Relaxed point defects in Mg2Sn3Se5S3 (P213)

Each is one defect in a periodic cell, named by the atoms that it adds and removes. Nearby atoms may have rearranged, and its site needn't be the most stable one. Unless it was free, the lattice is the bulk crystal's, which may come from another functional.

One interstitial Cu atom (CuMg8S12Se20Sn12), relaxed in r2SCAN+rVV10 with the lattice free:
53
Lattice="10.8064 -0.003 -0.0024 -0.0029 10.8071 0.0025 -0.0025 0.0025 10.8066" pbc="T T T"
Mg 0.134 0.053 0.103
Sn 6.727 1.318 1.286
Sn 4.081 9.546 1.311
Se 4.066 1.364 1.398
S 9.394 1.433 1.442
S 6.898 3.914 1.433
Se 1.424 4.013 1.409
Mg 9.503 4.039 1.42
Sn 1.261 6.68 1.358
Se 4.008 6.8 1.43
Se 9.443 6.766 1.373
Se 6.796 9.423 1.365
S 1.495 9.334 1.463
S 1.473 6.832 3.944
Sn 9.62 1.261 3.999
Se 1.432 1.358 4.038
Se 6.867 1.403 4.01
S 9.373 3.924 3.976
Sn 6.78 4.156 4.049
Se 6.793 6.777 4.014
S 3.976 9.313 3.965
Se 9.448 9.406 4.007
Se 4.073 4.011 4.054
Mg 1.382 9.426 4.057
Sn 4.127 6.727 4.177
Mg 10.753 5.471 5.304
Mg 5.333 10.676 5.492
Sn 9.543 9.368 6.626
Sn 1.438 1.189 6.7
Se 9.519 1.286 6.726
Mg 6.764 6.791 6.742
Se 1.424 3.942 6.841
Sn 4.149 4.084 6.756
Se 6.806 4.081 6.756
Se 4.037 6.745 6.802
Se 1.399 9.377 6.797
S 3.995 1.417 6.871
S 9.37 6.811 6.852
S 6.88 9.347 6.872
Cu 8.16 2.648 8.077
S 6.89 6.805 9.347
Se 6.73 1.321 9.434
S 1.463 1.435 9.363
S 4.001 3.912 9.352
Se 1.381 6.735 9.449
Se 9.403 9.379 9.379
Mg 4.019 1.307 9.477
Se 9.484 3.996 9.516
Sn 9.485 6.655 9.519
Se 4.028 9.386 9.451
Sn 6.649 9.421 9.465
Sn 1.385 4.027 9.595
Mg 5.512 5.294 10.73
